Relaxed structures from a DFT study of As on O's site in In2O3 (Ia-3)

They can include metastable forms and reference structures, such as a clean host or a free molecule. Learned potentials proposed many of the starting structures, and made any amorphous part.

A periodic cell (AsIn64O95, charge +1), relaxed in HSE06:
160
Lattice="-10.1395 0 10.1395 -10.1395 0 -10.1395 0 -10.1395 -10.1395" pbc="T T T"
O -8.93 -9.036 -16.808
O -11.704 -8.95 -16.333
In -10.14 -7.607 -15.591
In -7.595 -9.808 -15.255
O -13.691 -8.956 -14.146
O -9.03 -8.569 -14.05
O -11.255 -6.643 -14.057
O -6.246 -9.054 -13.699
In -12.775 -7.599 -12.78
In -7.529 -7.625 -12.752
In -10.529 -5.007 -12.743
O -11.446 -9.137 -11.861
O -8.915 -6.127 -11.747
O -8.515 -8.984 -11.43
O -14.123 -8.592 -11.37
O -11.801 -6.219 -11.448
O -3.979 -8.573 -11.321
O -6.204 -6.64 -11.337
O -11.261 -3.503 -11.334
In -10.183 -7.63 -11.107
In -12.754 -9.861 -10.241
In -7.595 -5.412 -10.154
In -12.678 -4.733 -10.155
In -2.545 -9.802 -10.128
In -15.188 -7.588 -9.803
In -5.101 -7.618 -9.787
In -10.141 -2.559 -9.787
O -16.71 -8.955 -9.031
O -6.686 -8.931 -8.996
O -3.553 -6.254 -9.029
O -13.674 -6.232 -9.033
O -8.591 -3.966 -8.998
O -11.699 -1.204 -9.03
O -1.131 -8.581 -8.93
O -14.091 -3.49 -8.95
As -10.511 -8.027 -8.767
O -9.17 -6.749 -8.656
O -13.892 -9.011 -8.611
O -3.898 -9.024 -8.576
O -16.406 -6.185 -8.572
O -6.337 -6.185 -8.574
O -11.339 -3.973 -8.57
O -8.936 -1.159 -8.568
In -15.512 -10.132 -7.625
In -17.729 -7.604 -7.614
In -2.554 -7.609 -7.612
In -4.738 -5.056 -7.619
In -14.874 -5.045 -7.618
In -12.678 -2.539 -7.61
In -7.582 -2.549 -7.609
In -10.481 -0.015 -7.613
In -7.544 -7.61 -7.464
In -12.7 -7.516 -7.508
In -9.833 -5.012 -7.477
O -1.205 -6.176 -6.674
O -16.406 -3.965 -6.635
O -6.262 -3.964 -6.632
O -14.008 -1.121 -6.644
O -8.858 -9.048 -6.458
O -11.327 -6.091 -6.46
O -16.294 -8.576 -6.293
O -14.114 -6.605 -6.251
O -3.968 -6.617 -6.289
O -11.248 -1.583 -6.278
O -6.122 -8.602 -6.242
O -18.714 -6.267 -6.19
O -13.652 -3.87 -6.175
O -3.506 -3.849 -6.211
O -8.992 -3.479 -6.241
O -6.607 -1.197 -6.21
O -11.688 -8.938 -6.101
O -8.564 -6.263 -6.092
In -15.209 -2.542 -5.413
In -5.061 -2.528 -5.417
In -10.135 -7.599 -5.305
In -2.536 -5.393 -5.119
In -17.748 -4.732 -5.08
In -12.675 -0.352 -5.093
In -7.56 -9.83 -4.987
In -12.699 -5.381 -4.999
In -7.591 -4.715 -5.03
In -15.187 -7.623 -4.736
In -5.088 -7.574 -4.736
In -10.145 -2.552 -4.729
O -16.753 -6.268 -3.981
O -1.589 -3.851 -3.989
O -8.548 -1.217 -3.992
O -13.642 -8.937 -3.924
O -6.639 -6.263 -3.925
O -11.698 -3.874 -3.925
O -16.333 -3.513 -3.874
O -6.176 -3.492 -3.872
O -14.094 -1.573 -3.883
O -3.954 -1.559 -3.88
O -9.031 -8.58 -3.78
O -11.261 -6.633 -3.785
O -3.899 -6.147 -3.561
O -6.27 -9.009 -3.478
O -14.024 -6.194 -3.486
O -19.088 -3.959 -3.515
O -8.947 -3.947 -3.479
O -11.337 -1.147 -3.539
In -9.769 -0.076 -2.62
In -14.897 -0.027 -2.573
In -12.679 -7.601 -2.491
In -7.61 -7.602 -2.494
In -15.555 -5.069 -2.544
In -10.475 -5.067 -2.493
In -5.416 -5.057 -2.526
In -12.682 -2.555 -2.548
In -17.754 -2.545 -2.531
In -7.592 -2.534 -2.525
In -2.547 -2.523 -2.532
In -4.728 -0.002 -2.529
O -14.022 -3.969 -1.568
O -3.879 -3.944 -1.57
O -16.416 -1.127 -1.573
O -6.272 -1.102 -1.559
O -11.344 -9.029 -1.535
O -8.942 -6.184 -1.535
O -6.17 -6.628 -1.188
O -11.266 -3.484 -1.178
O -19.163 -1.587 -1.176
O -9.025 -1.559 -1.192
O -8.574 -8.952 -1.058
O -11.705 -6.258 -1.061
O -16.786 -3.884 -1.117
O -6.634 -3.869 -1.107
O -13.681 -1.239 -1.149
O -3.509 -1.19 -1.114
In -15.23 -2.557 -0.357
In -10.144 -7.609 -0.316
In -5.072 -2.524 -0.342
In -7.601 -5.414 0.009
In -12.681 -4.717 0.013
In -17.736 -0.353 0.013
In -7.624 -0.322 0.004
In -10.133 -2.519 0.346
O -8.579 -3.889 1.111
O -11.672 -1.048 1.115
O -9.023 -6.644 1.21
O -14.093 -3.481 1.187
O -16.313 -1.575 1.188
O -6.182 -1.554 1.191
O -11.338 -3.89 1.572
O -8.908 -1.176 1.588
In -9.797 -5.059 2.527
In -7.577 -2.562 2.53
In -12.683 -2.49 2.518
In -5.414 -0.02 2.537
In -10.34 -0.095 2.701
O -13.993 -1.086 3.501
O -9.022 -3.503 3.876
O -11.252 -1.587 3.89
O -6.624 -1.21 3.972
In -12.671 -0.329 5.102
In -10.129 -2.533 5.421
O -8.578 -1.208 6.214
O -11.328 -1.121 6.65
In -9.805 -0.006 7.648

A periodic cell (AsIn64O95, charge +1), relaxed in DD-r2SCAN (23.2% exact exchange):
160
Lattice="-10.079 0 10.079 -10.079 0 -10.079 0 -10.079 -10.079" pbc="T T T"
O -8.874 -8.982 -16.706
O -11.634 -8.894 -16.23
In -10.079 -7.56 -15.496
In -7.549 -9.749 -15.162
O -13.609 -8.9 -14.063
O -8.979 -8.516 -13.961
O -11.184 -6.603 -13.967
O -6.209 -9.002 -13.616
In -12.701 -7.552 -12.702
In -7.482 -7.578 -12.674
In -10.464 -4.974 -12.667
O -11.381 -9.085 -11.795
O -8.859 -6.085 -11.683
O -8.461 -8.928 -11.36
O -11.732 -6.18 -11.377
O -14.039 -8.539 -11.3
O -3.957 -8.521 -11.253
O -6.165 -6.602 -11.267
O -11.189 -3.479 -11.266
In -10.121 -7.582 -11.052
In -12.672 -9.799 -10.177
In -2.529 -9.743 -10.064
In -7.556 -5.385 -10.087
In -12.601 -4.706 -10.093
In -5.069 -7.572 -9.727
In -15.095 -7.54 -9.742
In -10.079 -2.542 -9.726
O -16.608 -8.897 -8.978
O -13.589 -6.196 -8.976
O -3.529 -6.218 -8.976
O -11.629 -1.199 -8.977
O -6.646 -8.874 -8.942
O -1.121 -8.528 -8.872
O -8.538 -3.935 -8.943
O -14.009 -3.469 -8.892
As -10.441 -7.975 -8.724
O -13.803 -8.957 -8.554
O -9.103 -6.699 -8.624
O -3.872 -8.973 -8.522
O -16.308 -6.143 -8.518
O -6.296 -6.144 -8.518
O -11.273 -3.953 -8.518
O -8.879 -1.145 -8.514
In -15.416 -10.069 -7.578
In -17.622 -7.557 -7.567
In -2.538 -7.563 -7.564
In -14.784 -5.014 -7.568
In -4.709 -5.025 -7.572
In -12.601 -2.524 -7.562
In -7.536 -2.532 -7.562
In -10.416 -0.014 -7.566
In -12.62 -7.471 -7.46
In -7.497 -7.564 -7.42
In -9.773 -4.981 -7.434
O -1.199 -6.136 -6.632
O -16.308 -3.943 -6.591
O -6.226 -3.942 -6.59
O -13.922 -1.111 -6.601
O -8.801 -8.994 -6.418
O -11.261 -6.053 -6.422
O -16.193 -8.522 -6.256
O -3.947 -6.577 -6.251
O -6.082 -8.552 -6.203
O -14.031 -6.564 -6.211
O -3.484 -3.823 -6.17
O -8.939 -3.457 -6.204
O -11.177 -1.573 -6.241
O -6.567 -1.19 -6.169
O -11.617 -8.882 -6.064
O -18.601 -6.23 -6.148
O -8.514 -6.226 -6.06
O -13.567 -3.844 -6.132
In -15.117 -2.527 -5.376
In -5.031 -2.511 -5.382
In -10.073 -7.552 -5.272
In -2.52 -5.359 -5.087
In -12.599 -0.349 -5.059
In -7.512 -9.77 -4.953
In -12.624 -5.349 -4.964
In -17.64 -4.702 -5.047
In -7.546 -4.685 -5
In -15.095 -7.577 -4.706
In -5.058 -7.527 -4.706
In -10.084 -2.538 -4.699
O -16.651 -6.231 -3.958
O -1.579 -3.824 -3.966
O -8.496 -1.211 -3.97
O -13.558 -8.881 -3.901
O -6.601 -6.226 -3.904
O -11.628 -3.849 -3.901
O -14.012 -1.563 -3.854
O -3.933 -1.55 -3.851
O -8.977 -8.527 -3.754
O -11.19 -6.593 -3.76
O -16.231 -3.49 -3.844
O -6.136 -3.468 -3.844
O -6.232 -8.954 -3.451
O -13.938 -6.155 -3.458
O -3.874 -6.104 -3.539
O -18.97 -3.935 -3.493
O -8.89 -3.925 -3.456
O -11.271 -1.139 -3.516
In -9.711 -0.076 -2.604
In -14.806 -0.026 -2.553
In -12.603 -7.556 -2.473
In -7.562 -7.555 -2.476
In -15.462 -5.039 -2.522
In -10.411 -5.035 -2.476
In -5.383 -5.024 -2.51
In -17.647 -2.53 -2.511
In -12.606 -2.539 -2.529
In -7.547 -2.517 -2.508
In -2.53 -2.507 -2.514
In -4.7 -0.001 -2.511
O -13.936 -3.948 -1.555
O -3.853 -3.922 -1.558
O -16.318 -1.118 -1.561
O -11.278 -8.977 -1.524
O -8.885 -6.142 -1.524
O -6.236 -1.091 -1.547
O -6.128 -6.586 -1.181
O -11.195 -3.461 -1.169
O -19.049 -1.576 -1.168
O -8.975 -1.549 -1.185
O -11.633 -6.222 -1.051
O -16.688 -3.861 -1.101
O -6.594 -3.842 -1.095
O -13.597 -1.232 -1.133
O -3.487 -1.184 -1.102
O -8.521 -8.894 -1.047
In -15.139 -2.542 -0.351
In -10.082 -7.562 -0.311
In -5.041 -2.508 -0.337
In -7.554 -5.379 0.011
In -12.604 -4.689 0.017
In -17.629 -0.348 0.016
In -7.58 -0.318 0.006
In -10.072 -2.502 0.348
O -8.527 -3.861 1.104
O -11.599 -1.041 1.112
O -8.971 -6.602 1.207
O -14.009 -3.459 1.185
O -16.211 -1.563 1.186
O -6.142 -1.544 1.189
O -11.271 -3.869 1.567
O -8.852 -1.164 1.582
In -9.738 -5.028 2.514
In -12.606 -2.474 2.506
In -7.53 -2.546 2.518
In -5.381 -0.02 2.525
In -10.277 -0.091 2.688
O -13.907 -1.075 3.483
O -8.97 -3.479 3.853
O -11.184 -1.578 3.87
O -6.586 -1.205 3.954
In -12.595 -0.327 5.074
In -10.067 -2.515 5.391
O -8.525 -1.201 6.178
O -11.262 -1.11 6.614
In -9.746 -0.006 7.605

A periodic cell (AsIn64O95, charge +1), relaxed in r2SCAN:
160
Lattice="-10.1569 0 10.1569 -10.1569 0 -10.1569 0 -10.1569 -10.1569" pbc="T T T"
O -8.944 -9.05 -16.837
O -11.725 -8.964 -16.358
In -10.156 -7.618 -15.617
In -7.608 -9.825 -15.28
O -13.713 -8.97 -14.171
O -9.046 -8.581 -14.073
O -11.273 -6.654 -14.078
O -6.256 -9.071 -13.721
In -12.796 -7.611 -12.801
In -7.541 -7.636 -12.774
In -10.545 -5.013 -12.765
O -11.466 -9.154 -11.889
O -8.926 -6.131 -11.781
O -11.821 -6.228 -11.463
O -8.525 -8.997 -11.447
O -14.145 -8.601 -11.386
O -6.214 -6.654 -11.354
O -11.277 -3.506 -11.352
O -3.987 -8.586 -11.338
In -10.196 -7.638 -11.13
In -12.767 -9.869 -10.254
In -7.615 -5.428 -10.168
In -12.698 -4.74 -10.17
In -2.549 -9.818 -10.142
In -15.212 -7.598 -9.816
In -5.109 -7.631 -9.801
In -10.156 -2.562 -9.801
O -16.74 -8.967 -9.046
O -6.7 -8.944 -9.008
O -3.556 -6.265 -9.045
O -13.691 -6.243 -9.044
O -8.603 -3.969 -9.011
O -14.115 -3.493 -8.962
O -11.72 -1.207 -9.045
O -1.131 -8.593 -8.942
As -10.525 -8.05 -8.789
O -9.173 -6.75 -8.699
O -13.916 -9.025 -8.618
O -3.904 -9.041 -8.586
O -16.432 -6.192 -8.582
O -6.344 -6.194 -8.583
O -11.358 -3.981 -8.582
O -8.949 -1.157 -8.578
In -15.537 -10.148 -7.637
In -17.758 -7.615 -7.625
In -2.559 -7.621 -7.623
In -14.897 -5.053 -7.627
In -4.746 -5.064 -7.631
In -7.593 -2.553 -7.621
In -12.698 -2.543 -7.62
In -10.498 -0.014 -7.625
In -7.558 -7.622 -7.479
In -12.716 -7.529 -7.519
In -9.848 -5.022 -7.493
O -1.207 -6.185 -6.686
O -14.031 -1.121 -6.653
O -16.432 -3.972 -6.644
O -6.273 -3.972 -6.641
O -8.872 -9.062 -6.468
O -11.347 -6.103 -6.473
O -16.321 -8.587 -6.303
O -14.138 -6.616 -6.258
O -3.976 -6.629 -6.298
O -9.007 -3.483 -6.251
O -11.264 -1.586 -6.288
O -6.132 -8.617 -6.249
O -18.743 -6.276 -6.198
O -13.671 -3.875 -6.181
O -3.511 -3.854 -6.22
O -6.619 -1.198 -6.219
O -11.708 -8.955 -6.112
O -8.58 -6.273 -6.109
In -15.234 -2.545 -5.419
In -5.07 -2.531 -5.424
In -10.152 -7.612 -5.313
In -2.54 -5.401 -5.127
In -17.777 -4.738 -5.087
In -12.696 -0.352 -5.099
In -7.569 -9.843 -4.991
In -12.722 -5.391 -5.003
In -7.604 -4.721 -5.038
In -15.212 -7.637 -4.742
In -5.096 -7.584 -4.741
In -10.162 -2.558 -4.735
O -16.78 -6.278 -3.989
O -1.593 -3.854 -3.996
O -8.56 -1.22 -3.999
O -13.662 -8.951 -3.928
O -6.654 -6.272 -3.932
O -11.719 -3.88 -3.93
O -16.358 -3.515 -3.876
O -6.185 -3.494 -3.875
O -14.117 -1.576 -3.886
O -3.962 -1.563 -3.882
O -9.044 -8.592 -3.785
O -11.279 -6.645 -3.791
O -3.905 -6.153 -3.564
O -6.278 -9.02 -3.475
O -14.048 -6.205 -3.484
O -19.118 -3.964 -3.519
O -8.961 -3.955 -3.482
O -11.356 -1.149 -3.542
In -9.786 -0.075 -2.624
In -14.918 -0.025 -2.572
In -12.701 -7.614 -2.491
In -7.621 -7.614 -2.494
In -15.582 -5.077 -2.543
In -10.493 -5.074 -2.495
In -5.425 -5.064 -2.529
In -12.702 -2.557 -2.548
In -17.783 -2.549 -2.531
In -7.606 -2.536 -2.527
In -2.55 -2.527 -2.533
In -4.736 -0.001 -2.53
O -14.045 -3.976 -1.568
O -3.884 -3.951 -1.571
O -16.442 -1.127 -1.574
O -6.284 -1.101 -1.559
O -11.364 -9.045 -1.537
O -8.956 -6.192 -1.537
O -6.177 -6.638 -1.188
O -11.283 -3.487 -1.177
O -19.194 -1.59 -1.175
O -9.043 -1.56 -1.193
O -8.587 -8.965 -1.056
O -11.725 -6.268 -1.06
O -16.818 -3.891 -1.113
O -6.647 -3.873 -1.105
O -13.699 -1.238 -1.143
O -3.513 -1.192 -1.112
In -15.255 -2.56 -0.355
In -10.161 -7.621 -0.314
In -5.08 -2.528 -0.34
In -7.613 -5.421 0.011
In -12.701 -4.724 0.017
In -17.765 -0.352 0.016
In -7.638 -0.321 0.006
In -10.15 -2.52 0.35
O -8.592 -3.892 1.114
O -11.69 -1.047 1.125
O -9.038 -6.654 1.215
O -14.117 -3.484 1.192
O -16.338 -1.578 1.193
O -6.191 -1.557 1.196
O -11.358 -3.896 1.58
O -8.922 -1.174 1.596
In -9.813 -5.066 2.534
In -7.588 -2.566 2.537
In -12.706 -2.493 2.524
In -5.423 -0.02 2.545
In -10.358 -0.098 2.716
O -14.017 -1.085 3.511
O -9.038 -3.504 3.884
O -11.276 -1.595 3.903
O -6.638 -1.212 3.983
In -12.693 -0.331 5.115
In -10.144 -2.535 5.434
O -8.59 -1.208 6.227
O -11.347 -1.121 6.667
In -9.82 -0.005 7.664
